Relaxed structures from a DFT study of a neutral C atom on P's site in clean InP(001)-2×4 with mixed dimers

They can include metastable forms and reference structures, such as a clean host or a free molecule. Learned potentials proposed many of the starting structures, and made any amorphous part.

A slab (CH24In82P81, net moment 1 μB), relaxed in r2SCAN+rVV10 with the first 56 atoms held:
188
Lattice="16.6476 0 0 0 16.6476 0 0 0 27.5" pbc="T T F"
H 0.994 0 6
H 3.168 0 6
H 7.33 0 6
H 9.317 0 6
H 11.492 0 6
H 15.654 0 6
H 3.168 4.162 6
H 5.155 4.162 6
H 7.33 4.162 6
H 11.492 4.162 6
H 13.479 4.162 6
H 15.654 4.162 6
H 0.994 8.324 6
H 3.168 8.324 6
H 7.33 8.324 6
H 9.317 8.324 6
H 11.492 8.324 6
H 15.654 8.324 6
H 3.168 12.486 6
H 5.155 12.486 6
H 7.33 12.486 6
H 11.492 12.486 6
H 13.479 12.486 6
H 15.654 12.486 6
P 2.081 0 6.929
P 6.243 0 6.929
P 10.405 0 6.929
P 14.567 0 6.929
P 2.081 4.162 6.929
P 6.243 4.162 6.929
P 10.405 4.162 6.929
P 14.567 4.162 6.929
P 2.081 8.324 6.929
P 6.243 8.324 6.929
P 10.405 8.324 6.929
P 14.567 8.324 6.929
P 2.081 12.486 6.929
P 6.243 12.486 6.929
P 10.405 12.486 6.929
P 14.567 12.486 6.929
In 2.081 2.081 8.4
In 6.243 2.081 8.4
In 10.405 2.081 8.4
In 14.567 2.081 8.4
In 2.081 6.243 8.4
In 6.243 6.243 8.4
In 10.405 6.243 8.4
In 14.567 6.243 8.4
In 2.081 10.405 8.4
In 6.243 10.405 8.4
In 10.405 10.405 8.4
In 14.567 10.405 8.4
In 2.081 14.567 8.4
In 6.243 14.567 8.4
In 10.405 14.567 8.4
In 14.567 14.567 8.4
P 4.174 2.043 9.875
P 12.515 2.045 9.876
P 0.021 2.105 9.87
P 8.344 2.111 9.869
P 0.02 6.216 9.867
P 8.344 6.214 9.868
P 4.176 6.28 9.877
P 12.512 6.28 9.878
P 0.021 10.429 9.87
P 4.174 10.368 9.876
P 8.344 10.435 9.869
P 12.514 10.37 9.877
P 0.02 14.54 9.867
P 8.344 14.538 9.868
P 4.176 14.603 9.877
P 12.512 14.603 9.878
In 8.369 -0.001 11.313
In 4.182 4.16 11.31
In 12.557 4.161 11.312
In 0.045 8.321 11.319
In 8.369 8.323 11.313
In 4.183 12.484 11.311
In 12.556 12.485 11.313
In 0.045 16.644 11.32
In 4.23 0.001 11.397
In 12.605 0.001 11.396
In 0.095 4.162 11.358
In 8.419 4.164 11.368
In 4.231 8.325 11.397
In 12.604 8.326 11.396
In 0.094 12.487 11.359
In 8.419 12.488 11.368
P 6.319 0.007 12.831
P 10.467 0.007 12.786
P 2.137 4.166 12.846
P 6.282 4.157 12.762
P 10.504 4.157 12.807
P 14.65 4.167 12.803
P 2.109 8.315 12.834
P 6.32 8.33 12.832
P 10.466 8.33 12.787
P 2.137 12.49 12.846
P 6.284 12.483 12.764
P 10.503 12.484 12.809
P 14.65 12.491 12.803
P 2.109 16.636 12.834
P 14.677 8.317 12.877
P 14.677 16.638 12.878
In 2.093 2.08 14.305
In 6.318 2.107 14.273
In 10.461 2.08 14.273
In 14.686 2.107 14.305
In 2.092 6.237 14.332
In 6.285 6.218 14.251
In 10.494 6.246 14.252
In 14.688 6.213 14.332
In 2.092 10.406 14.307
In 6.32 10.431 14.272
In 10.459 10.404 14.272
In 14.687 10.433 14.306
In 6.286 14.545 14.253
In 14.688 14.535 14.335
In 2.092 14.559 14.336
In 10.494 14.573 14.254
P 4.209 2.103 15.71
P 8.39 2.126 15.748
P 12.571 2.102 15.71
P 4.208 6.215 15.737
P 8.39 6.213 15.666
P 12.573 6.217 15.736
P 4.21 10.429 15.708
P 8.39 10.448 15.748
P 12.57 10.428 15.708
P 4.208 14.54 15.74
P 12.572 14.542 15.74
P 8.39 14.552 15.671
P 0.066 2.09 15.87
P 0.066 6.228 15.912
P 0.066 10.417 15.875
P 0.066 14.543 15.916
In 4.191 0.014 17.138
In 12.602 0.015 17.14
In 4.19 8.338 17.133
In 8.388 8.292 17.112
In 12.604 8.339 17.134
In 8.387 16.629 17.126
In 4.241 4.142 17.23
In 12.529 4.143 17.228
In 8.393 4.216 17.237
In 4.239 12.464 17.231
In 8.394 12.546 17.228
In 12.53 12.465 17.229
In 0.063 0.012 17.38
In 0.071 4.138 17.423
In 0.064 8.341 17.386
In 0.07 12.458 17.439
P 6.296 8.246 18.541
P 10.489 8.247 18.532
P 10.49 16.584 18.546
P 6.294 16.583 18.555
P 6.336 4.216 18.729
P 10.443 4.217 18.736
P 6.338 12.546 18.724
P 10.44 12.546 18.731
P 2.204 0.058 18.84
P 2.212 8.389 18.841
P 14.58 0.057 18.85
P 2.214 4.097 18.89
P 14.565 4.096 18.88
P 14.573 8.388 18.851
P 2.224 12.412 18.903
P 14.554 12.41 18.893
In 3.229 6.257 19.822
In 13.552 6.252 19.823
In 3.231 14.58 19.824
In 13.551 14.575 19.824
In 6.482 2.016 20.034
In 10.301 2.013 20.033
In 3.463 2.056 20.021
In 13.319 2.059 20.021
In 6.545 10.342 20.015
In 10.237 10.338 20.014
In 3.504 10.372 20.029
In 13.277 10.373 20.029
In 6.035 6.284 20.327
In 10.746 6.29 20.325
In 6.04 14.616 20.311
In 10.742 14.622 20.309
C 8.39 9.704 21.01
In 8.389 7.513 21.268
In 8.39 15.776 21.347
P 8.391 1.662 21.701

A slab (CH24In82P81, net moment 1 μB), relaxed in r2SCAN+rVV10 with the first 56 atoms held:
188
Lattice="16.6476 0 0 0 16.6476 0 0 0 27.5" pbc="T T F"
H 0.994 0 6
H 3.168 0 6
H 7.33 0 6
H 9.317 0 6
H 11.492 0 6
H 15.654 0 6
H 3.168 4.162 6
H 5.155 4.162 6
H 7.33 4.162 6
H 11.492 4.162 6
H 13.479 4.162 6
H 15.654 4.162 6
H 0.994 8.324 6
H 3.168 8.324 6
H 7.33 8.324 6
H 9.317 8.324 6
H 11.492 8.324 6
H 15.654 8.324 6
H 3.168 12.486 6
H 5.155 12.486 6
H 7.33 12.486 6
H 11.492 12.486 6
H 13.479 12.486 6
H 15.654 12.486 6
P 2.081 0 6.929
P 6.243 0 6.929
P 10.405 0 6.929
P 14.567 0 6.929
P 2.081 4.162 6.929
P 6.243 4.162 6.929
P 10.405 4.162 6.929
P 14.567 4.162 6.929
P 2.081 8.324 6.929
P 6.243 8.324 6.929
P 10.405 8.324 6.929
P 14.567 8.324 6.929
P 2.081 12.486 6.929
P 6.243 12.486 6.929
P 10.405 12.486 6.929
P 14.567 12.486 6.929
In 2.081 2.081 8.4
In 6.243 2.081 8.4
In 10.405 2.081 8.4
In 14.567 2.081 8.4
In 2.081 6.243 8.4
In 6.243 6.243 8.4
In 10.405 6.243 8.4
In 14.567 6.243 8.4
In 2.081 10.405 8.4
In 6.243 10.405 8.4
In 10.405 10.405 8.4
In 14.567 10.405 8.4
In 2.081 14.567 8.4
In 6.243 14.567 8.4
In 10.405 14.567 8.4
In 14.567 14.567 8.4
P 4.173 2.048 9.875
P 0.022 2.114 9.874
P 8.345 2.113 9.868
P 12.514 2.051 9.878
P 0.021 6.218 9.869
P 8.344 6.216 9.867
P 4.176 6.282 9.876
P 12.512 6.281 9.878
P 0.021 10.427 9.872
P 4.173 10.367 9.874
P 8.344 10.434 9.868
P 12.514 10.369 9.877
P 0.022 14.531 9.871
P 8.345 14.534 9.866
P 4.174 14.6 9.875
P 12.512 14.596 9.877
In 4.179 4.165 11.311
In 12.551 4.168 11.318
In 0.049 8.32 11.324
In 8.361 8.323 11.314
In 4.177 12.482 11.312
In 12.55 12.48 11.319
In 0.048 16.644 11.308
In 8.369 16.645 11.302
In 4.226 0 11.387
In 12.61 -0.001 11.384
In 0.105 4.171 11.369
In 8.42 4.167 11.367
In 4.234 8.326 11.398
In 12.602 8.326 11.396
In 0.102 12.477 11.372
In 8.419 12.485 11.369
P 6.316 0.001 12.814
P 6.282 4.162 12.757
P 10.497 4.176 12.82
P 14.65 4.17 12.802
P 2.114 8.315 12.838
P 6.318 8.332 12.835
P 10.463 8.332 12.783
P 6.28 12.485 12.756
P 10.497 12.469 12.819
P 14.647 12.486 12.805
P 2.108 16.64 12.826
P 10.471 16.645 12.767
P 2.148 4.187 12.866
P 14.675 8.316 12.876
P 2.145 12.471 12.867
P 14.681 16.639 12.865
In 6.312 2.1 14.246
In 10.472 2.072 14.243
In 6.283 14.546 14.243
In 10.49 14.57 14.244
In 2.098 2.083 14.297
In 14.697 2.105 14.293
In 6.283 6.217 14.255
In 14.688 6.216 14.331
In 10.465 6.27 14.273
In 2.118 10.382 14.341
In 6.314 10.442 14.272
In 10.434 10.388 14.291
In 14.679 10.426 14.31
In 14.69 14.538 14.323
In 2.093 14.562 14.326
In 2.123 6.262 14.368
P 4.214 2.097 15.7
P 8.395 2.092 15.7
P 12.577 2.088 15.689
P 12.565 6.215 15.734
P 8.366 6.27 15.699
P 4.237 10.388 15.75
P 12.557 10.418 15.714
P 4.207 14.545 15.728
P 12.574 14.543 15.723
P 8.386 14.552 15.659
P 4.239 6.268 15.783
P 8.366 10.419 15.765
P 0.071 2.093 15.866
P 0.066 6.228 15.909
P 0.061 10.42 15.869
P 0.065 14.554 15.904
In 4.203 0.011 17.133
In 12.606 0.009 17.129
In 8.391 4.191 17.14
In 12.555 8.327 17.139
In 8.384 16.623 17.117
In 4.244 4.15 17.196
In 12.543 4.126 17.198
In 8.139 8.313 17.232
In 4.241 12.465 17.21
In 8.371 12.537 17.2
In 12.526 12.473 17.213
In 4.441 8.351 17.288
In 0.068 0.017 17.378
In 0.086 4.141 17.417
In 0.095 8.344 17.374
In 0.075 12.469 17.421
P 10.391 8.281 18.506
C 6.325 8.364 18.483
P 10.491 16.574 18.531
P 6.302 16.585 18.559
P 6.372 4.207 18.664
P 10.425 4.155 18.664
P 6.329 12.496 18.704
P 10.431 12.56 18.695
P 2.213 0.062 18.837
P 14.579 0.055 18.846
P 2.229 8.402 18.813
P 14.569 8.396 18.829
P 2.228 4.102 18.885
P 14.568 4.073 18.87
P 2.213 12.424 18.879
P 14.559 12.427 18.871
In 13.598 6.249 19.773
In 3.229 6.282 19.784
In 6.082 6.545 19.755
In 6.494 10.156 19.786
In 3.233 14.573 19.813
In 13.538 14.576 19.826
In 6.465 2.028 20.047
In 10.289 1.988 20.029
In 13.304 2.042 20.017
In 3.469 2.061 19.993
In 3.464 10.384 20.03
In 10.313 10.37 20.006
In 13.31 10.397 19.999
In 10.773 6.247 20.129
In 6.043 14.569 20.293
In 10.725 14.613 20.298
In 8.486 7.574 21.182
In 8.369 15.764 21.338
P 8.335 10.064 21.596
P 8.385 1.655 21.7

A slab (CH24In82P81, net moment 1 μB), relaxed in r2SCAN+rVV10 with the first 56 atoms held:
188
Lattice="16.6476 0 0 0 16.6476 0 0 0 27.5" pbc="T T F"
H 0.994 0 6
H 3.168 0 6
H 7.33 0 6
H 9.317 0 6
H 11.492 0 6
H 15.654 0 6
H 3.168 4.162 6
H 5.155 4.162 6
H 7.33 4.162 6
H 11.492 4.162 6
H 13.479 4.162 6
H 15.654 4.162 6
H 0.994 8.324 6
H 3.168 8.324 6
H 7.33 8.324 6
H 9.317 8.324 6
H 11.492 8.324 6
H 15.654 8.324 6
H 3.168 12.486 6
H 5.155 12.486 6
H 7.33 12.486 6
H 11.492 12.486 6
H 13.479 12.486 6
H 15.654 12.486 6
P 2.081 0 6.929
P 6.243 0 6.929
P 10.405 0 6.929
P 14.567 0 6.929
P 2.081 4.162 6.929
P 6.243 4.162 6.929
P 10.405 4.162 6.929
P 14.567 4.162 6.929
P 2.081 8.324 6.929
P 6.243 8.324 6.929
P 10.405 8.324 6.929
P 14.567 8.324 6.929
P 2.081 12.486 6.929
P 6.243 12.486 6.929
P 10.405 12.486 6.929
P 14.567 12.486 6.929
In 2.081 2.081 8.4
In 6.243 2.081 8.4
In 10.405 2.081 8.4
In 14.567 2.081 8.4
In 2.081 6.243 8.4
In 6.243 6.243 8.4
In 10.405 6.243 8.4
In 14.567 6.243 8.4
In 2.081 10.405 8.4
In 6.243 10.405 8.4
In 10.405 10.405 8.4
In 14.567 10.405 8.4
In 2.081 14.567 8.4
In 6.243 14.567 8.4
In 10.405 14.567 8.4
In 14.567 14.567 8.4
P 4.173 2.045 9.874
P 12.514 2.047 9.877
P 0.021 2.107 9.872
P 8.344 2.112 9.868
P 0.021 6.218 9.869
P 8.344 6.215 9.867
P 4.176 6.279 9.876
P 12.512 6.281 9.878
P 0.023 10.424 9.874
P 4.173 10.367 9.875
P 8.344 10.434 9.868
P 12.513 10.367 9.878
P 0.022 14.538 9.871
P 8.344 14.537 9.866
P 4.174 14.602 9.875
P 12.513 14.606 9.878
In 0.051 -0.002 11.323
In 8.368 -0.001 11.308
In 4.186 4.161 11.311
In 12.556 4.164 11.312
In 0.055 8.318 11.33
In 8.369 8.323 11.311
In 4.176 12.484 11.307
In 12.56 12.486 11.307
In 4.224 0 11.393
In 12.601 0.004 11.397
In 0.1 4.165 11.361
In 8.412 4.165 11.369
In 4.227 8.324 11.396
In 12.6 8.323 11.4
In 0.098 12.481 11.362
In 8.417 12.487 11.365
P 2.112 0 12.845
P 6.315 -0.001 12.816
P 10.461 0.015 12.786
P 2.142 4.168 12.849
P 6.281 4.158 12.764
P 10.501 4.161 12.805
P 14.651 4.172 12.8
P 6.317 8.332 12.825
P 10.46 8.322 12.795
P 6.278 12.486 12.755
P 10.506 12.491 12.8
P 14.65 12.486 12.805
P 2.118 8.301 12.854
P 14.677 8.321 12.876
P 2.139 12.482 12.856
P 14.677 16.638 12.872
In 6.282 14.546 14.247
In 10.487 14.578 14.248
In 2.112 2.095 14.325
In 6.311 2.091 14.261
In 10.441 2.09 14.277
In 14.691 2.108 14.295
In 6.283 6.228 14.251
In 10.468 6.234 14.267
In 14.695 6.218 14.326
In 2.103 10.396 14.319
In 6.31 10.435 14.257
In 10.468 10.411 14.255
In 14.687 10.43 14.313
In 14.686 14.535 14.328
In 2.09 14.562 14.332
In 2.123 6.22 14.363
P 4.228 2.127 15.726
P 8.369 2.141 15.741
P 12.569 2.097 15.688
P 8.368 6.187 15.691
P 12.571 6.23 15.724
P 4.222 10.413 15.732
P 12.565 10.434 15.717
P 8.391 10.481 15.716
P 4.206 14.543 15.735
P 12.569 14.543 15.729
P 8.384 14.553 15.665
P 4.238 6.16 15.777
P 0.064 2.09 15.864
P 0.07 6.229 15.909
P 0.068 10.411 15.885
P 0.061 14.547 15.91
In 8.387 8.321 17.041
In 4.201 0.025 17.127
In 12.597 0.015 17.127
In 4.207 8.298 17.13
In 12.608 8.339 17.133
In 8.366 16.64 17.104
In 12.508 4.144 17.186
In 4.242 12.476 17.226
In 12.518 12.481 17.232
In 8.384 12.554 17.226
In 4.47 4.103 17.346
In 8.151 4.193 17.299
In 0.068 0.016 17.379
In 0.115 4.138 17.413
In 0.078 8.33 17.392
In 0.055 12.465 17.429
P 6.349 8.261 18.54
P 10.46 8.304 18.516
P 10.48 16.594 18.518
P 6.291 0.01 18.557
C 6.353 4.116 18.575
P 10.363 4.18 18.615
P 6.334 12.571 18.724
P 10.426 12.572 18.737
P 2.205 0.08 18.826
P 14.573 0.054 18.839
P 14.561 4.086 18.841
P 2.253 4.074 18.859
P 2.228 8.356 18.855
P 14.577 8.399 18.861
P 2.208 12.428 18.89
P 14.546 12.436 18.894
In 6.554 2.272 19.798
In 6.139 5.935 19.801
In 3.266 6.207 19.803
In 13.584 6.24 19.78
In 3.214 14.604 19.804
In 13.51 14.594 19.843
In 10.331 2.031 20.005
In 3.493 2.063 20.048
In 13.316 2.059 19.979
In 3.446 10.383 19.982
In 6.42 10.371 20.04
In 10.279 10.373 20.031
In 13.297 10.403 20.025
In 10.748 6.23 20.103
In 6.012 14.671 20.303
In 10.686 14.667 20.318
In 8.326 7.488 21.085
In 8.33 15.895 21.311
P 8.356 1.787 21.588
P 8.351 9.973 21.677

A slab (CH24In82P81, net moment 1 μB), relaxed in r2SCAN+rVV10 with the first 56 atoms held:
188
Lattice="16.6476 0 0 0 16.6476 0 0 0 27.5" pbc="T T F"
H 0.994 0 6
H 3.168 0 6
H 7.33 0 6
H 9.317 0 6
H 11.492 0 6
H 15.654 0 6
H 3.168 4.162 6
H 5.155 4.162 6
H 7.33 4.162 6
H 11.492 4.162 6
H 13.479 4.162 6
H 15.654 4.162 6
H 0.994 8.324 6
H 3.168 8.324 6
H 7.33 8.324 6
H 9.317 8.324 6
H 11.492 8.324 6
H 15.654 8.324 6
H 3.168 12.486 6
H 5.155 12.486 6
H 7.33 12.486 6
H 11.492 12.486 6
H 13.479 12.486 6
H 15.654 12.486 6
P 2.081 0 6.929
P 6.243 0 6.929
P 10.405 0 6.929
P 14.567 0 6.929
P 2.081 4.162 6.929
P 6.243 4.162 6.929
P 10.405 4.162 6.929
P 14.567 4.162 6.929
P 2.081 8.324 6.929
P 6.243 8.324 6.929
P 10.405 8.324 6.929
P 14.567 8.324 6.929
P 2.081 12.486 6.929
P 6.243 12.486 6.929
P 10.405 12.486 6.929
P 14.567 12.486 6.929
In 2.081 2.081 8.4
In 6.243 2.081 8.4
In 10.405 2.081 8.4
In 14.567 2.081 8.4
In 2.081 6.243 8.4
In 6.243 6.243 8.4
In 10.405 6.243 8.4
In 14.567 6.243 8.4
In 2.081 10.405 8.4
In 6.243 10.405 8.4
In 10.405 10.405 8.4
In 14.567 10.405 8.4
In 2.081 14.567 8.4
In 6.243 14.567 8.4
In 10.405 14.567 8.4
In 14.567 14.567 8.4
P 4.176 2.045 9.874
P 0.021 2.105 9.868
P 8.344 2.112 9.871
P 12.512 2.05 9.878
P 0.021 6.215 9.866
P 8.345 6.213 9.868
P 4.177 6.28 9.877
P 12.512 6.279 9.88
P 0.021 10.428 9.869
P 4.175 10.368 9.875
P 8.345 10.436 9.87
P 12.513 10.368 9.878
P 0.019 14.54 9.865
P 8.344 14.539 9.869
P 4.177 14.603 9.876
P 12.512 14.598 9.881
In 8.363 0 11.314
In 4.187 4.161 11.309
In 12.557 4.164 11.321
In 0.051 8.319 11.318
In 8.373 8.323 11.311
In 4.185 12.484 11.308
In 12.559 12.479 11.321
In 0.044 16.644 11.315
In 4.231 0.002 11.394
In 12.592 0.003 11.39
In 0.096 4.161 11.357
In 8.42 4.165 11.371
In 4.228 8.326 11.398
In 12.605 8.325 11.398
In 0.089 12.487 11.356
In 8.421 12.489 11.37
P 6.315 0.008 12.836
P 10.457 0.008 12.791
P 2.142 4.16 12.84
P 6.285 4.16 12.767
P 10.501 4.163 12.818
P 14.656 4.17 12.806
P 2.111 8.312 12.836
P 6.323 8.33 12.826
P 10.466 8.331 12.791
P 2.136 12.497 12.836
P 6.285 12.485 12.764
P 10.502 12.481 12.818
P 14.654 12.473 12.813
P 2.11 16.641 12.828
P 14.681 8.313 12.872
P 14.668 16.643 12.86
In 2.091 2.08 14.305
In 6.307 2.109 14.278
In 10.45 2.082 14.28
In 14.682 2.104 14.298
In 2.097 6.224 14.332
In 6.289 6.226 14.254
In 14.714 6.218 14.336
In 10.497 6.253 14.265
In 2.076 10.416 14.294
In 6.327 10.428 14.265
In 10.47 10.401 14.283
In 14.709 10.409 14.325
In 6.275 14.546 14.257
In 14.671 14.541 14.307
In 2.096 14.564 14.324
In 10.481 14.573 14.259
P 4.201 2.112 15.719
P 12.568 2.096 15.703
P 4.216 6.225 15.735
P 8.386 6.225 15.682
P 12.592 6.209 15.727
P 4.206 10.43 15.679
P 12.584 10.418 15.718
P 12.567 14.543 15.73
P 8.375 14.554 15.684
P 8.376 2.131 15.757
P 8.39 10.451 15.754
P 4.202 14.544 15.751
P 0.059 2.082 15.863
P 0.086 6.233 15.917
P 0.085 10.362 15.899
P 0.051 14.571 15.874
In 4.18 0.023 17.147
In 12.595 0.012 17.136
In 8.392 8.301 17.131
In 12.661 8.318 17.135
In 4.081 8.359 17.123
In 8.372 16.636 17.138
In 12.537 4.137 17.219
In 4.227 4.159 17.237
In 8.369 4.222 17.25
In 4.221 12.443 17.212
In 8.387 12.547 17.235
In 12.515 12.47 17.218
In 0.031 12.473 17.344
In 0.057 0.013 17.38
In 0.077 4.134 17.407
In 0.336 8.295 17.479
P 10.524 8.236 18.519
C 2.29 8.254 18.544
P 6.238 8.291 18.533
P 10.483 16.575 18.545
P 6.278 16.589 18.572
P 10.444 4.199 18.71
P 6.312 4.254 18.747
P 10.436 12.515 18.732
P 6.3 12.553 18.744
P 2.193 0.074 18.847
P 14.571 0.055 18.847
P 14.688 8.342 18.827
P 2.162 12.452 18.822
P 14.566 4.099 18.872
P 2.196 4.167 18.888
P 14.566 12.437 18.857
In 3.074 6.492 19.623
In 2.825 10.066 19.66
In 13.558 6.261 19.83
In 3.221 14.589 19.842
In 13.538 14.578 19.828
In 13.426 10.336 19.937
In 6.834 10.354 19.851
In 6.473 2.042 20.032
In 10.31 2.009 20.031
In 3.438 2.116 20.025
In 13.321 2.069 20.01
In 10.479 10.295 20.041
In 5.873 6.346 20.318
In 10.728 6.27 20.288
In 6.04 14.63 20.347
In 10.725 14.598 20.292
In 8.335 7.384 21.298
In 8.405 15.791 21.357
P 8.39 1.676 21.694
P 8.52 9.937 21.659

A slab (CH24In82P81, net moment 1 μB), relaxed in r2SCAN+rVV10 with the first 56 atoms held:
188
Lattice="16.6476 0 0 0 16.6476 0 0 0 27.5" pbc="T T F"
H 0.994 0 6
H 3.168 0 6
H 7.33 0 6
H 9.317 0 6
H 11.492 0 6
H 15.654 0 6
H 3.168 4.162 6
H 5.155 4.162 6
H 7.33 4.162 6
H 11.492 4.162 6
H 13.479 4.162 6
H 15.654 4.162 6
H 0.994 8.324 6
H 3.168 8.324 6
H 7.33 8.324 6
H 9.317 8.324 6
H 11.492 8.324 6
H 15.654 8.324 6
H 3.168 12.486 6
H 5.155 12.486 6
H 7.33 12.486 6
H 11.492 12.486 6
H 13.479 12.486 6
H 15.654 12.486 6
P 2.081 0 6.929
P 6.243 0 6.929
P 10.405 0 6.929
P 14.567 0 6.929
P 2.081 4.162 6.929
P 6.243 4.162 6.929
P 10.405 4.162 6.929
P 14.567 4.162 6.929
P 2.081 8.324 6.929
P 6.243 8.324 6.929
P 10.405 8.324 6.929
P 14.567 8.324 6.929
P 2.081 12.486 6.929
P 6.243 12.486 6.929
P 10.405 12.486 6.929
P 14.567 12.486 6.929
In 2.081 2.081 8.4
In 6.243 2.081 8.4
In 10.405 2.081 8.4
In 14.567 2.081 8.4
In 2.081 6.243 8.4
In 6.243 6.243 8.4
In 10.405 6.243 8.4
In 14.567 6.243 8.4
In 2.081 10.405 8.4
In 6.243 10.405 8.4
In 10.405 10.405 8.4
In 14.567 10.405 8.4
In 2.081 14.567 8.4
In 6.243 14.567 8.4
In 10.405 14.567 8.4
In 14.567 14.567 8.4
P 4.173 2.045 9.875
P 12.516 2.047 9.878
P 0.02 2.106 9.87
P 8.345 2.11 9.869
P 0.02 6.216 9.868
P 8.345 6.216 9.868
P 4.176 6.279 9.876
P 12.514 6.279 9.88
P 0.018 10.429 9.869
P 4.173 10.369 9.874
P 8.345 10.437 9.869
P 12.516 10.367 9.879
P 0.019 14.534 9.867
P 8.344 14.536 9.868
P 4.175 14.601 9.874
P 12.515 14.607 9.88
In 4.174 4.161 11.312
In 12.568 4.162 11.315
In 0.04 8.322 11.319
In 8.373 8.326 11.311
In 4.174 12.484 11.31
In 12.553 12.486 11.31
In 0.039 16.641 11.314
In 8.369 16.646 11.311
In 4.225 -0.001 11.392
In 12.617 0.005 11.401
In 0.1 4.164 11.361
In 8.424 4.164 11.366
In 4.228 8.326 11.392
In 12.619 8.322 11.401
In 0.088 12.482 11.363
In 8.412 12.489 11.372
P 6.315 0 12.821
P 10.472 0.004 12.778
P 6.284 4.157 12.751
P 10.511 4.16 12.805
P 14.659 4.17 12.812
P 2.105 8.32 12.828
P 6.319 8.338 12.822
P 10.475 8.335 12.782
P 2.131 12.481 12.85
P 6.272 12.487 12.763
P 10.5 12.49 12.809
P 14.641 12.488 12.808
P 2.101 16.63 12.823
P 14.686 0.005 12.891
P 2.136 4.166 12.855
P 14.686 8.301 12.897
In 6.29 6.222 14.23
In 10.514 6.25 14.244
In 2.076 2.065 14.303
In 6.31 2.103 14.255
In 10.476 2.076 14.261
In 14.727 2.124 14.333
In 2.076 6.25 14.332
In 2.088 10.398 14.314
In 6.299 10.435 14.266
In 10.46 10.408 14.265
In 14.68 10.426 14.311
In 6.269 14.548 14.257
In 14.676 14.538 14.332
In 2.074 14.557 14.328
In 10.481 14.578 14.258
In 14.73 6.196 14.368
P 8.4 6.232 15.64
P 4.202 2.092 15.683
P 8.392 2.102 15.708
P 12.587 2.097 15.701
P 4.211 6.219 15.707
P 12.589 6.215 15.745
P 4.203 10.417 15.73
P 12.56 10.429 15.721
P 8.38 10.468 15.728
P 4.185 14.544 15.734
P 8.375 14.56 15.672
P 12.56 14.551 15.741
P 0.093 2.127 15.92
P 0.058 10.411 15.882
P 0.05 14.541 15.91
P 0.099 6.167 15.967
In 4.163 0.02 17.135
In 12.596 0.022 17.149
In 4.183 8.307 17.137
In 8.371 8.314 17.073
In 12.61 8.333 17.14
In 8.353 16.637 17.135
In 4.136 4.139 17.19
In 12.619 4.129 17.219
In 8.391 4.201 17.157
In 4.212 12.476 17.228
In 12.515 12.479 17.231
In 8.377 12.553 17.223
In 0.054 0.013 17.374
In 0.067 8.317 17.367
In 0.055 12.462 17.435
In 0.411 4.111 17.594
P 10.457 8.303 18.519
P 10.47 16.592 18.538
P 6.33 4.178 18.608
P 10.449 4.169 18.647
P 6.313 8.276 18.554
P 6.258 16.592 18.55
C 2.366 4.1 18.676
P 6.316 12.561 18.709
P 10.42 12.567 18.73
P 2.177 0.126 18.835
P 14.565 0.071 18.856
P 14.668 4.072 18.889
P 2.199 8.32 18.851
P 14.576 8.389 18.863
P 2.198 12.435 18.905
P 14.541 12.435 18.894
In 2.992 5.985 19.582
In 3.277 2.37 19.785
In 13.609 6.21 19.788
In 3.199 14.638 19.826
In 13.517 14.599 19.836
In 6.263 2.038 20.042
In 10.22 2.014 20.019
In 13.298 2.087 20.036
In 3.438 10.363 20.013
In 6.444 10.381 20.022
In 10.286 10.374 20.035
In 13.298 10.396 20.017
In 5.857 6.208 20.129
In 10.746 6.258 20.119
In 6.008 14.625 20.3
In 10.697 14.648 20.32
In 8.3 7.503 21.163
In 8.33 15.827 21.338
P 8.279 1.71 21.654
P 8.357 10.005 21.68
